Relaxed point defects in Mg2Cd2TeSe3 (C2)

Each is one defect in a periodic cell, named by the atoms that it adds and removes. Nearby atoms may have rearranged, and its site needn't be the most stable one. Unless it was free, the lattice is the bulk crystal's, which may come from another functional.

Li in place of one Mg atom (Cd12LiMg11Se18Te6, charge +1), loosely relaxed in r2SCAN+rVV10:
48
Lattice="4.1003 -9.1919 5.4937 4.1003 9.1919 5.4937 -5.4714 0 10.9702" pbc="T T T"
Li 0.808 0.535 2.328
Se 1.116 -1.851 3.211
Se 1.427 4.585 4.049
Te 4.005 -4.467 5.448
Te 4.381 7.464 6.222
Cd 1.979 -6.204 6.261
Cd 1.995 5.876 6.286
Cd 2.062 0.272 6.735
Se -0.179 1.52 6.907
Mg 4.818 -3.021 7.653
Mg -2.021 -0.094 7.704
Mg 4.821 2.977 7.659
Se 2.698 -7.76 8.215
Se 2.649 4.201 8.21
Se 2.707 -1.702 8.267
Mg 0.584 -3.051 8.799
Mg 0.482 3.041 8.867
Se -1.354 -1.613 9.626
Se 5.473 1.435 9.622
Cd 3.351 5.854 10.125
Cd 3.455 -6.193 10.164
Cd 3.468 -0.198 10.33
Te 1.426 7.69 10.928
Te 1.357 -4.567 10.97
Te 1.386 1.532 10.988
Cd -0.573 -6.447 11.629
Cd -0.768 -0.059 11.738
Cd -0.65 6.011 11.697
Se 4.13 -1.648 12.427
Se -2.708 1.598 12.363
Se 4.037 4.588 12.358
Mg 2.079 -3.015 13.134
Mg 2.09 3.094 13.157
Se -0.033 -1.695 13.693
Se 0.066 -7.842 13.81
Se 0.036 4.507 13.762
Mg -2.075 -3.169 14.064
Mg -2.064 3.146 14.241
Mg 4.768 0.045 14.253
Se 2.727 1.394 14.993
Se 2.717 -4.577 15.056
Cd 0.696 -6.144 15.793
Cd 0.75 -0.241 15.751
Cd 0.858 5.859 15.859
Te -1.37 1.488 16.384
Se 1.441 4.234 17.864
Se 1.392 -1.614 17.968
Mg 1.941 0.267 19.547

Li in place of one Mg atom (Cd24LiMg23Se36Te12, charge -1), loosely relaxed in r2SCAN+rVV10:
96
Lattice="1.3646 9.1919 10.9788 -1.3646 9.1919 -10.9788 -13.672 6.128 -0.0172" pbc="T T T"
Mg -7.488 12.266 -8.805
Li -14.301 15.353 -8.764
Se -2.719 10.515 -8.258
Se -9.572 13.627 -8.251
Mg -4.8 9.217 -7.686
Mg -11.687 12.283 -7.674
Se -13.651 13.713 -6.96
Se -6.817 10.639 -6.928
Cd -2.011 12.048 -6.268
Cd -1.941 6.004 -6.224
Cd -8.83 9.043 -6.217
Cd -8.85 15.179 -6.225
Te -4.104 7.651 -5.496
Te -10.931 10.716 -5.508
Te -4.089 13.793 -5.49
Te -10.945 16.864 -5.492
Cd -6.205 12.113 -4.785
Cd -13.061 15.126 -4.835
Se -1.403 4.509 -4.058
Se -8.229 7.571 -4.069
Se -1.388 10.635 -4.065
Se -8.232 13.711 -4.07
Mg -3.376 9.188 -3.325
Mg -10.223 12.257 -3.326
Mg -3.376 15.324 -3.314
Mg -10.225 18.39 -3.329
Se -5.465 10.562 -2.755
Se -12.301 13.631 -2.754
Se -12.3 19.762 -2.755
Se -5.463 16.699 -2.749
Mg -0.71 6.121 -2.18
Mg -7.551 9.191 -2.188
Mg -0.716 12.259 -2.2
Mg -7.552 15.33 -2.193
Se -9.538 10.646 -1.452
Se -2.701 7.576 -1.435
Se -2.704 13.704 -1.434
Se -9.543 16.775 -1.443
Cd -4.726 5.977 -0.723
Cd -11.545 9.013 -0.692
Cd -4.722 12.11 -0.729
Cd -11.566 15.17 -0.735
Cd -4.709 18.242 -0.713
Cd -11.629 21.357 -0.722
Te -0.007 4.595 -0.007
Te -6.823 7.656 -0.012
Te -6.835 13.793 -0.01
Te -13.669 16.862 -0.017
Te -6.832 19.914 -0.01
Te -13.648 23.056 0.06
Cd -8.995 6.018 0.722
Cd -2.101 9.042 0.714
Cd -8.941 12.101 0.704
Cd -2.043 15.215 0.686
Cd -8.957 18.253 0.707
Cd -2.094 2.881 0.766
Se -4.132 4.517 1.421
Se -10.991 7.57 1.424
Se -4.124 10.645 1.428
Se -10.964 13.704 1.419
Se -4.128 16.763 1.426
Se -10.965 19.843 1.408
Mg -6.118 9.196 2.167
Mg -12.954 12.24 2.159
Mg -6.109 15.331 2.171
Mg -12.953 18.407 2.166
Se -1.365 7.498 2.746
Se -8.2 10.567 2.74
Se -1.371 13.637 2.737
Se -8.203 16.695 2.725
Mg -3.455 6.125 3.306
Mg -10.297 9.171 3.26
Mg -3.442 12.272 3.302
Mg -10.286 15.326 3.295
Se -12.281 10.632 4.044
Se -12.275 16.774 4.039
Se -5.443 7.582 4.053
Se -5.44 13.708 4.051
Cd -0.623 9.046 4.775
Cd -7.462 12.113 4.757
Te -2.735 10.733 5.484
Te -9.574 13.79 5.476
Cd -4.841 9.052 6.201
Cd -11.687 12.092 6.184
Cd -4.829 15.177 6.202
Cd -11.681 18.235 6.205
Se -0.025 7.583 6.918
Se -6.865 10.647 6.909
Mg -2.014 12.254 7.678
Mg -8.86 15.322 7.668
Se -4.105 13.622 8.228
Se -10.944 16.693 8.219
Mg 0.664 9.16 8.845
Mg -6.196 12.263 8.796
Se -1.333 10.644 9.544
Se -8.173 13.706 9.539

Tl in place of one Cd atom (Cd11Mg12Se18Te6Tl, charge +1), loosely relaxed in r2SCAN+rVV10:
48
Lattice="4.1003 -9.1919 5.4937 4.1003 9.1919 5.4937 -5.4714 0 10.9702" pbc="T T T"
Mg 0.763 -0.022 2.18
Se 1.399 -1.631 4.059
Se 1.388 4.513 4.081
Cd 1.982 -6.254 6.171
Cd 2.04 -0.176 6.18
Cd 2.011 6.002 6.255
Se -0.011 1.454 6.913
Mg 4.811 -3.044 7.657
Mg -2.035 -0.013 7.672
Mg 4.833 3.069 7.676
Se 2.75 -7.821 8.225
Se 2.732 -1.69 8.241
Se 2.746 4.429 8.236
Mg 0.637 -3.039 8.74
Mg 0.662 3.097 8.822
Se -1.334 -1.62 9.545
Se 5.5 1.446 9.549
Se -1.338 4.512 9.546
Tl 3.411 -6.241 10.276
Cd 3.474 -0.134 10.258
Cd 3.475 5.971 10.264
Te 1.312 -4.572 10.998
Te 1.359 1.529 10.972
Te 1.374 7.663 10.976
Cd -0.801 -6.337 11.703
Cd -0.74 -0.153 11.695
Cd -0.741 5.982 11.697
Se 4.083 -1.601 12.405
Se -2.759 1.446 12.399
Se 4.066 4.499 12.412
Mg 2.12 -3.029 13.206
Mg 2.065 3.068 13.155
Se 0.006 -7.821 13.726
Se 0.004 -1.705 13.71
Se -0.015 4.437 13.721
Mg -2.076 -3.071 14.288
Mg 4.732 -0.006 14.306
Mg -2.072 3.039 14.275
Se 2.753 1.444 15.024
Cd 0.735 -0.164 15.745
Cd 0.739 5.972 15.744
Cd 0.745 -6.277 15.751
Te -1.36 -4.6 16.472
Te -1.359 1.537 16.465
Te -1.368 7.666 16.459
Se 1.338 -1.618 17.9
Se 1.346 4.516 17.895
Mg 2.014 0.005 19.77

Tl in place of one Cd atom (Cd23Mg24Se36Te12Tl, charge -1), relaxed in r2SCAN+rVV10:
96
Lattice="1.3646 9.1919 10.9788 -1.3646 9.1919 -10.9788 -13.672 6.128 -0.0172" pbc="T T T"
Mg -7.512 12.229 -8.784
Mg -14.408 15.34 -8.842
Se -2.951 10.393 -8.522
Se -9.587 13.625 -8.229
Mg -4.939 9.144 -7.725
Mg -11.692 12.299 -7.664
Se -6.848 10.642 -6.894
Se -13.663 13.772 -6.918
Tl -1.272 11.624 -6.356
Cd -2.006 6.04 -6.203
Cd -8.866 9.052 -6.202
Cd -8.842 15.175 -6.199
Te -3.771 13.562 -5.578
Te -4.12 7.713 -5.487
Te -10.968 10.747 -5.49
Te -10.981 16.856 -5.524
Cd -6.035 12.162 -4.824
Cd -13.08 15.168 -4.687
Se -1.404 4.543 -4.067
Se -8.163 13.679 -4.095
Se -8.216 7.611 -4.049
Se -1.382 10.411 -3.592
Mg -3.376 15.222 -3.421
Mg -10.227 18.405 -3.365
Mg -10.153 12.246 -3.314
Mg -3.454 9.094 -3.173
Se -5.433 16.649 -2.8
Se -12.322 19.744 -2.783
Se -5.49 10.575 -2.74
Se -12.245 13.58 -2.729
Mg -0.7 6.127 -2.165
Mg -7.555 9.214 -2.161
Mg -7.539 15.32 -2.223
Mg -0.709 12.255 -2.039
Se -9.501 16.816 -1.49
Se -9.559 10.623 -1.416
Se -2.709 13.732 -1.418
Se -2.741 7.46 -1.341
Cd -11.539 15.245 -0.802
Cd -4.717 18.205 -0.765
Cd -11.554 21.264 -0.76
Cd -4.785 5.905 -0.66
Cd -11.597 9.05 -0.691
Cd -4.708 12.111 -0.735
Te -0.033 4.601 0.023
Te -6.86 7.65 0.009
Te -6.85 13.772 -0.045
Te -6.817 19.91 -0.024
Te -13.645 22.955 -0.047
Te -13.614 16.861 0.112
Cd -2.19 2.918 0.622
Cd -8.99 5.993 0.746
Cd -2.079 9.034 0.703
Cd -8.943 12.094 0.727
Cd -2.117 15.21 0.721
Cd -8.944 18.25 0.699
Se -10.905 13.799 1.335
Se -4.097 10.643 1.406
Se -4.213 16.707 1.383
Se -10.957 19.851 1.434
Se -4.166 4.488 1.485
Se -11.002 7.599 1.464
Mg -12.917 12.398 2.072
Mg -6.03 9.144 2.18
Mg -6.181 15.279 2.151
Mg -12.927 18.415 2.259
Se -1.383 7.499 2.748
Se -8.089 10.551 2.713
Se -8.219 16.708 2.732
Se -1.357 13.666 2.756
Mg -10.24 9.292 3.276
Mg -3.442 12.278 3.274
Mg -10.291 15.325 3.299
Mg -3.371 6.011 3.414
Se -11.969 11.017 3.914
Se -5.43 13.715 4.041
Se -5.393 7.508 4.064
Se -12.268 16.762 4.104
Cd -7.461 12.121 4.746
Cd -0.628 9.021 4.775
Te -2.747 10.722 5.437
Te -9.486 13.875 5.509
Cd -4.84 9.029 6.188
Cd -11.624 12.206 6.215
Cd -4.842 15.194 6.191
Cd -11.689 18.243 6.245
Se -0.039 7.58 6.932
Se -6.858 10.642 6.893
Mg -2.043 12.28 7.595
Mg -8.82 15.365 7.708
Se -4.124 13.63 8.214
Se -10.942 16.691 8.256
Mg 0.628 9.196 8.802
Mg -6.196 12.253 8.781
Se -1.384 10.643 9.437
Se -8.171 13.704 9.561

Tl in place of one Cd atom (Cd23Mg24Se36Te12Tl, atomic moments summing to 0.7 μB), relaxed in r2SCAN+rVV10:
96
Lattice="1.3646 9.1919 10.9788 -1.3646 9.1919 -10.9788 -13.672 6.128 -0.0172" pbc="T T T"
Mg -7.482 12.255 -8.799
Mg -14.312 15.304 -8.842
Se -2.8 10.458 -8.393
Se -9.567 13.624 -8.241
Mg -4.862 9.156 -7.701
Mg -11.656 12.263 -7.679
Se -6.813 10.632 -6.925
Se -13.645 13.716 -6.935
Cd -1.999 5.996 -6.207
Cd -8.835 9.04 -6.215
Tl -1.919 12.045 -6.214
Cd -8.839 15.179 -6.218
Te -4.1 7.683 -5.493
Te -10.943 10.723 -5.502
Te -4.16 13.818 -5.476
Te -10.96 16.857 -5.512
Cd -6.234 12.087 -4.769
Cd -13.024 15.141 -4.768
Se -1.397 4.521 -4.065
Se -8.224 7.581 -4.066
Se -8.25 13.703 -4.07
Se -1.36 10.519 -3.861
Mg -3.414 9.141 -3.254
Mg -10.216 12.239 -3.315
Mg -3.394 15.323 -3.296
Mg -10.228 18.389 -3.338
Se -5.48 16.696 -2.755
Se -12.31 19.751 -2.765
Se -5.476 10.556 -2.744
Se -12.29 13.602 -2.744
Mg -0.716 6.121 -2.176
Mg -7.557 9.187 -2.182
Mg -7.564 15.325 -2.202
Mg -0.7 12.256 -2.111
Se -9.54 16.786 -1.458
Se -2.717 7.53 -1.394
Se -9.541 10.629 -1.436
Se -2.705 13.701 -1.431
Cd -11.555 15.187 -0.752
Cd -4.745 5.948 -0.713
Cd -11.567 9.034 -0.733
Cd -4.724 12.101 -0.722
Cd -4.737 18.237 -0.731
Cd -11.554 21.286 -0.738
Te -6.836 7.654 -0.007
Te -13.669 10.719 -0.01
Te -6.832 13.791 -0.028
Te -13.649 16.852 0.04
Te -6.837 19.925 -0.007
Te -13.659 22.959 -0.04
Cd -2.127 2.915 0.649
Cd -8.943 5.974 0.713
Cd -2.097 9.032 0.725
Cd -8.93 12.107 0.699
Cd -2.105 15.172 0.717
Cd -8.945 18.239 0.701
Se -4.127 4.497 1.432
Se -10.965 7.58 1.423
Se -4.111 10.639 1.42
Se -10.932 13.739 1.388
Se -4.157 16.738 1.402
Se -10.962 19.835 1.423
Mg -12.921 12.307 2.122
Mg -6.094 9.192 2.161
Mg -6.135 15.306 2.168
Mg -12.943 18.395 2.2
Se -1.36 7.484 2.75
Se -8.159 10.572 2.72
Se -1.364 13.636 2.748
Se -8.202 16.698 2.729
Mg -3.458 6.135 3.291
Mg -10.241 9.212 3.272
Mg -3.447 12.261 3.297
Mg -10.283 15.332 3.294
Se -5.447 7.577 4.043
Se -12.128 10.777 3.993
Se -5.432 13.708 4.049
Se -12.275 16.76 4.063
Cd -0.627 9.032 4.773
Cd -7.456 12.113 4.759
Te -2.741 10.717 5.466
Te -9.538 13.827 5.487
Cd -4.85 9.044 6.192
Cd -11.645 12.152 6.217
Cd -4.838 15.177 6.198
Cd -11.683 18.235 6.201
Se -0.035 7.563 6.918
Se -6.871 10.641 6.904
Mg -2.027 12.263 7.634
Mg -8.845 15.336 7.675
Se -4.11 13.621 8.219
Se -10.946 16.684 8.222
Mg 0.641 9.184 8.789
Mg -6.193 12.254 8.784
Se -1.359 10.634 9.492
Se -8.174 13.705 9.541

Sb in place of one Se atom (Cd12Mg12SbSe17Te6, charge +3), loosely relaxed in r2SCAN+rVV10:
48
Lattice="4.1003 -9.1919 5.4937 4.1003 9.1919 5.4937 -5.4714 0 10.9702" pbc="T T T"
Mg -0.611 -0.957 2.764
Se 1.651 -1.425 3.908
Te 4.081 -4.643 5.485
Cd 1.987 -6.407 6.016
Cd 1.945 6.153 6.037
Cd 1.939 -0.127 6.343
Se -0.019 1.494 6.844
Mg 4.885 -3 7.571
Mg -1.923 -0.003 7.664
Mg 4.849 3.1 7.655
Se 2.732 4.449 8.04
Se 2.612 -7.796 8.161
Se 2.771 -1.716 8.197
Mg 0.663 -3.033 8.816
Mg 0.697 3.007 8.757
Se 5.378 1.371 9.404
Se 5.44 -4.588 9.503
Se -1.169 4.597 9.489
Se -1.198 -1.464 9.616
Cd 3.483 -6.325 10.158
Cd 3.291 -0.122 10.246
Cd 3.097 5.447 10.415
Te 1.602 7.751 10.783
Te 1.415 -4.635 10.924
Te 1.207 1.539 11.031
Cd -0.662 6.169 11.562
Cd -0.686 -6.298 11.66
Cd -0.906 -0.119 11.968
Se 4.129 -1.474 12.381
Se 4.162 4.411 12.474
Mg 2.267 -3.083 13.022
Mg 2.084 3.045 13.159
Sb -3.043 0.825 13.639
Se 0.188 4.702 13.609
Se 0.043 -7.876 13.674
Se 0.135 -1.899 13.677
Mg -1.989 -3.183 14.171
Mg 4.558 0.213 14.255
Mg -1.752 3.941 14.912
Se 2.591 1.482 15.088
Cd 0.689 -5.864 15.167
Cd 0.794 -0.359 15.665
Cd 0.938 6.138 15.731
Te -1.435 1.421 16.04
Te -1.237 7.76 16.579
Se 1.328 4.46 17.781
Se 1.423 -1.562 17.915
Mg 2.026 0.037 19.843

Sb in place of one Se atom (Cd12Mg12SbSe17Te6, charge +2, atomic moments summing to 0.5 μB), loosely relaxed in r2SCAN+rVV10:
48
Lattice="4.1003 -9.1919 5.4937 4.1003 9.1919 5.4937 -5.4714 0 10.9702" pbc="T T T"
Mg 1.4 0.077 2.608
Se 1.537 4.61 4.119
Se 1.501 -1.782 4.248
Te 4.02 1.47 5.403
Te 4.114 -4.763 5.627
Cd 1.708 -6.162 5.975
Te 3.806 8.287 6.066
Cd 2.005 -0.214 6.35
Cd 1.907 6.105 6.299
Se -0.005 1.411 6.927
Mg 4.736 3.085 7.495
Mg -2.023 -0.002 7.631
Mg 4.865 -3.079 7.694
Sb 2.723 -8.103 7.894
Se 2.711 4.465 8.168
Se 2.772 -1.775 8.281
Mg 0.676 -3.091 8.804
Mg 0.63 3.098 8.76
Se 5.372 1.502 9.384
Se -1.351 4.53 9.524
Se -1.26 -1.538 9.572
Cd 3.778 -6.368 10.218
Cd 3.424 -0.108 10.196
Cd 3.392 5.986 10.191
Te 1.42 -4.896 10.779
Te 1.381 7.81 10.821
Te 1.388 1.601 10.94
Cd -0.732 6.099 11.581
Cd -0.745 -6.4 11.704
Cd -0.574 -0.161 11.776
Se 3.826 -1.708 12.282
Se -2.49 1.582 12.405
Se 3.945 4.601 12.393
Mg 1.965 -3.293 13.007
Mg 1.994 3.114 13.136
Se 0.003 -1.821 13.734
Se 0.034 4.668 13.712
Se -0.004 -7.882 13.763
Mg 4.27 -0.128 14.176
Mg -1.951 3.205 14.301
Mg -2.022 -3.204 14.396
Se 2.544 1.479 15.033
Cd 0.79 -6.314 15.727
Cd 1.153 5.828 15.741
Cd 0.656 -0.256 15.791
Se 1.362 4.48 17.929
Se 1.371 -1.593 17.987
Mg 1.951 0.098 19.851

Sb in place of one Se atom (Cd24Mg24SbSe35Te12, charge -1), relaxed in r2SCAN+rVV10:
96
Lattice="1.3646 9.1919 10.9788 -1.3646 9.1919 -10.9788 -13.672 6.128 -0.0172" pbc="T T T"
Mg -7.441 12.239 -8.797
Mg -14.463 15.244 -8.759
Se -2.836 10.564 -8.213
Se -9.505 13.584 -8.247
Mg -4.878 9.172 -7.662
Mg -11.644 12.312 -7.704
Se -6.833 10.624 -6.899
Se -13.682 13.65 -6.89
Cd -8.843 15.178 -6.257
Cd -2.024 5.94 -6.191
Cd -8.864 9.043 -6.196
Cd -1.985 12.111 -6.238
Te -4.106 7.662 -5.486
Te -10.956 10.754 -5.526
Te -4.104 13.795 -5.506
Te -10.899 16.875 -5.43
Cd -6.216 12.122 -4.777
Cd -13.035 15.193 -4.816
Se -1.4 4.493 -4.053
Se -8.237 7.579 -4.058
Se -1.388 10.658 -4.077
Se -8.222 13.738 -4.084
Mg -3.378 9.22 -3.328
Mg -10.204 12.283 -3.35
Mg -3.383 15.321 -3.325
Mg -10.199 18.399 -3.268
Se -5.472 10.565 -2.766
Se -12.292 13.646 -2.78
Se -5.465 16.691 -2.756
Se -12.292 19.774 -2.745
Mg -0.713 6.154 -2.213
Mg -7.554 9.192 -2.17
Mg -0.703 12.266 -2.197
Mg -7.551 15.327 -2.187
Se -2.684 7.61 -1.465
Se -9.531 10.677 -1.501
Se -2.722 13.677 -1.465
Se -9.527 16.772 -1.399
Cd -4.682 5.985 -0.736
Cd -11.53 9.009 -0.721
Cd -4.742 12.095 -0.732
Cd -11.557 15.159 -0.734
Cd -4.713 18.228 -0.727
Cd -11.532 21.355 -0.738
Te -13.669 10.769 -0.072
Te -6.79 7.635 -0.033
Te -6.841 13.785 -0.011
Te -0.042 16.819 -0.019
Te -13.661 16.86 -0.032
Te -6.816 19.91 -0.003
Cd -2.054 2.932 0.707
Cd -8.97 5.984 0.721
Cd -2.098 9.045 0.703
Cd -8.949 12.065 0.681
Cd -2.13 15.139 0.687
Cd -8.939 18.258 0.735
Se -4.107 4.506 1.414
Se -4.122 10.639 1.416
Se -10.959 13.687 1.41
Se -4.142 16.749 1.422
Se -10.962 19.861 1.412
Sb -11 7.579 1.505
Mg -6.122 9.183 2.14
Mg -12.959 12.237 2.141
Mg -12.948 18.406 2.139
Mg -6.132 15.314 2.169
Se -1.366 7.499 2.729
Se -1.379 13.615 2.731
Se -8.21 16.688 2.745
Se -8.132 10.629 2.758
Mg -3.454 6.131 3.287
Mg -3.459 12.25 3.297
Mg -10.292 15.306 3.286
Mg -10.231 9.316 3.413
Se -5.437 7.58 4.031
Se -12.283 16.767 3.995
Se -12.299 10.707 4.096
Se -5.414 13.732 4.059
Cd -0.621 9.04 4.753
Cd -7.433 12.146 4.79
Te -2.732 10.721 5.476
Te -9.564 13.809 5.485
Cd -11.685 18.236 6.146
Cd -4.838 9.028 6.18
Cd -11.686 12.148 6.226
Cd -4.847 15.181 6.226
Se -0.049 7.605 6.928
Se -6.844 10.629 6.909
Mg -2.007 12.235 7.669
Mg -8.865 15.333 7.688
Se -4.077 13.618 8.224
Se -10.957 16.713 8.154
Mg 0.67 9.216 8.798
Mg -6.154 12.239 8.779
Se -8.123 13.676 9.497
Se -1.334 10.635 9.553

Sb in place of one Se atom (Cd24Mg24SbSe35Te12, charge +1), relaxed in r2SCAN+rVV10:
96
Lattice="1.3646 9.1919 10.9788 -1.3646 9.1919 -10.9788 -13.672 6.128 -0.0172" pbc="T T T"
Mg -7.433 12.236 -8.804
Se -9.515 13.568 -8.242
Mg -14.644 15.255 -8.185
Se -2.905 10.687 -8.125
Mg -11.625 12.263 -7.697
Mg -4.904 9.228 -7.588
Se -6.853 10.667 -6.868
Se -13.654 13.53 -6.7
Cd -8.859 9.039 -6.21
Cd -8.812 15.129 -6.232
Cd -2.076 5.874 -6.073
Cd -2.067 12.195 -6.105
Te -4.121 7.657 -5.47
Te -10.923 10.758 -5.51
Te -10.977 16.782 -5.513
Te -4.158 13.873 -5.415
Cd -6.227 12.13 -4.729
Cd -13.066 15.146 -4.652
Se -8.197 7.581 -4.086
Se -1.399 4.448 -3.975
Se -1.41 10.663 -4.031
Se -8.249 13.729 -4.041
Mg -3.394 9.199 -3.29
Mg -10.217 12.257 -3.309
Mg -3.375 15.384 -3.257
Mg -10.248 18.382 -3.338
Se -5.453 10.589 -2.715
Se -12.296 13.602 -2.681
Se -5.481 16.702 -2.724
Se -12.318 19.793 -2.74
Mg -0.734 6.13 -2.15
Mg -7.542 9.188 -2.192
Mg -0.711 12.275 -2.154
Mg -7.562 15.333 -2.164
Se -9.539 10.63 -1.455
Se -2.722 7.576 -1.428
Se -2.642 13.795 -1.367
Se -9.555 16.79 -1.45
Cd -11.572 9.008 -0.851
Cd -11.473 21.328 -0.758
Cd -4.75 5.981 -0.734
Cd -4.702 12.121 -0.685
Cd -11.554 15.195 -0.706
Cd -4.735 18.257 -0.732
Te -6.889 7.614 -0.018
Te -13.625 10.737 -0.02
Te -0.027 10.715 -0.005
Te -6.83 13.791 0.005
Te -6.831 19.928 -0.013
Te -13.264 23.392 0.124
Cd -8.879 5.727 0.577
Cd -2.084 2.976 0.693
Cd -2.121 9.016 0.73
Cd -8.962 12.109 0.68
Cd -8.947 18.258 0.694
Cd -2.199 15.149 0.847
Sb -11.285 7.012 1.085
Se -4.121 4.529 1.419
Se -4.164 10.605 1.435
Se -10.952 13.715 1.419
Se -4.105 16.824 1.445
Se -10.975 19.863 1.401
Mg -12.957 12.295 2.144
Mg -12.942 18.384 2.12
Mg -6.173 9.144 2.155
Mg -6.112 15.324 2.18
Se -8.302 10.483 2.686
Se -8.19 16.712 2.713
Se -1.367 7.503 2.772
Se -1.351 13.62 2.77
Mg -3.458 6.136 3.302
Mg -3.465 12.21 3.304
Mg -10.279 15.347 3.272
Mg -10.383 9.278 3.489
Se -5.461 7.557 4.035
Se -5.45 13.67 4.031
Se -12.297 16.762 3.983
Se -12.362 10.697 4.079
Cd -7.486 12.064 4.708
Cd -0.612 9.036 4.802
Te -9.556 13.779 5.418
Te -2.732 10.705 5.495
Cd -11.696 18.289 6.065
Cd -4.828 8.992 6.176
Cd -11.666 12.17 6.223
Cd -4.856 15.131 6.186
Se -6.876 10.563 6.823
Se -0.001 7.615 7.006
Mg -8.82 15.323 7.592
Mg -2.027 12.205 7.698
Se -10.907 16.727 8.029
Se -4.081 13.613 8.21
Mg -6.106 12.144 8.677
Mg 0.722 9.315 8.784
Se -8.086 13.584 9.335
Se -1.317 10.623 9.589

Sb in place of one Se atom (Cd24Mg24SbSe35Te12, atomic moments summing to 0.5 μB), relaxed in r2SCAN+rVV10:
96
Lattice="1.3646 9.1919 10.9788 -1.3646 9.1919 -10.9788 -13.672 6.128 -0.0172" pbc="T T T"
Mg -7.452 12.236 -8.804
Mg -14.444 15.161 -8.588
Se -9.539 13.58 -8.258
Se -2.767 10.571 -8.195
Mg -4.838 9.184 -7.653
Mg -11.629 12.234 -7.677
Se -6.807 10.636 -6.909
Se -13.642 13.579 -6.798
Cd -8.833 15.171 -6.265
Cd -2.048 5.902 -6.15
Cd -8.821 9.031 -6.213
Cd -2.025 12.121 -6.176
Te -4.108 7.653 -5.477
Te -10.922 10.711 -5.496
Te -4.125 13.815 -5.481
Te -10.946 16.85 -5.498
Cd -6.214 12.111 -4.769
Cd -13.047 15.178 -4.74
Se -8.222 7.574 -4.064
Se -8.222 13.745 -4.099
Se -1.394 4.477 -4.012
Se -1.402 10.645 -4.047
Mg -10.21 12.309 -3.364
Mg -3.38 9.188 -3.3
Mg -3.381 15.334 -3.3
Mg -10.217 18.384 -3.308
Se -5.467 16.698 -2.75
Se -5.454 10.566 -2.748
Se -12.306 13.623 -2.732
Se -12.309 19.752 -2.748
Mg -0.722 6.124 -2.158
Mg -7.532 9.187 -2.188
Mg -0.723 12.261 -2.171
Mg -7.551 15.33 -2.194
Se -9.464 10.732 -1.509
Se -2.713 7.573 -1.423
Se -2.699 13.718 -1.425
Se -9.542 16.766 -1.434
Cd -11.439 9.127 -0.792
Cd -4.735 5.977 -0.715
Cd -4.727 12.116 -0.722
Cd -11.567 15.177 -0.719
Cd -4.715 18.223 -0.716
Cd -11.554 21.29 -0.723
Te -6.868 7.615 -0.01
Te -13.643 10.725 -0.019
Te -0.014 10.725 0.006
Te -6.828 13.806 -0.008
Te -6.824 19.909 -0.009
Te -13.635 23.009 0.024
Cd -8.961 5.804 0.599
Cd -2.071 2.927 0.724
Cd -2.13 9.047 0.72
Cd -8.944 12.124 0.699
Cd -2.083 15.182 0.718
Cd -8.936 18.233 0.711
Se -4.112 4.503 1.423
Sb -10.959 7.527 1.411
Se -4.166 10.63 1.421
Se -10.969 13.708 1.421
Se -4.111 16.764 1.435
Se -10.963 19.824 1.423
Mg -6.161 9.177 2.148
Mg -12.976 12.281 2.15
Mg -6.108 15.324 2.175
Mg -12.959 18.386 2.165
Se -1.385 7.513 2.747
Se -8.225 10.577 2.734
Se -1.38 13.616 2.743
Se -8.198 16.686 2.735
Mg -3.463 6.133 3.295
Mg -3.468 12.243 3.295
Mg -10.292 15.328 3.29
Mg -10.365 9.373 3.454
Se -5.451 7.578 4.024
Se -12.284 16.767 4.036
Se -12.375 10.749 4.123
Se -5.438 13.705 4.051
Cd -0.627 9.043 4.78
Cd -7.46 12.112 4.758
Te -2.736 10.73 5.488
Te -9.57 13.8 5.469
Cd -4.833 9.018 6.176
Cd -4.853 15.154 6.212
Cd -11.681 18.231 6.183
Cd -11.687 12.174 6.265
Se -6.859 10.601 6.874
Se -0.042 7.624 6.973
Mg -2.014 12.231 7.691
Mg -8.852 15.329 7.651
Se -4.087 13.616 8.232
Se -10.919 16.717 8.21
Mg -6.138 12.192 8.744
Mg 0.676 9.238 8.833
Se -8.156 13.596 9.415
Se -1.337 10.636 9.58

Na in place of one Cd atom (Cd11Mg12NaSe18Te6, charge +1), relaxed in r2SCAN+rVV10:
48
Lattice="4.1003 -9.1919 5.4937 4.1003 9.1919 5.4937 -5.4714 0 10.9702" pbc="T T T"
Mg 0.685 -0.029 2.089
Se 1.356 -1.699 3.961
Se 1.623 4.717 3.987
Na -0.039 2.66 4.279
Te 4.048 1.601 5.436
Te 4.043 -4.542 5.499
Cd 2.494 -0.563 5.978
Cd 2.05 -6.366 6.157
Cd 1.995 6.026 6.228
Se -0.685 2.106 6.959
Mg 4.902 -3.035 7.641
Mg 4.793 3.083 7.658
Mg -2.188 0.088 7.781
Se 2.64 -8.006 8.063
Se 2.7 4.442 8.235
Se 2.757 -1.721 8.292
Mg 0.545 -2.877 8.443
Mg 0.524 3.318 8.924
Se 5.393 1.451 9.513
Se -1.298 -1.589 9.556
Se -1.404 4.673 9.824
Cd 3.434 -0.11 10.336
Cd 3.422 5.932 10.283
Te 1.298 1.557 10.904
Te 1.446 7.758 11.03
Te 1.824 -5.264 11.433
Cd -0.776 -0.093 11.729
Cd -0.747 -6.466 11.789
Cd -0.703 6.192 11.871
Se 3.974 -1.693 12.394
Se 4.117 4.444 12.391
Se -2.791 1.472 12.461
Mg 2.12 3.02 13.112
Mg 2.062 -3.126 13.301
Se -0.032 -1.716 13.673
Se 0.121 4.449 13.678
Se -0.161 -7.855 13.939
Mg -2.093 -3.134 14.204
Mg 4.708 -0.078 14.246
Mg -2.011 3.194 14.197
Se 2.785 1.446 15.017
Cd 0.721 -0.078 15.649
Cd 0.788 5.93 15.729
Cd 0.709 -6.219 15.841
Te -1.307 7.591 16.435
Se 1.289 -1.473 17.836
Se 1.387 4.429 17.838
Mg 1.872 -0.049 19.859
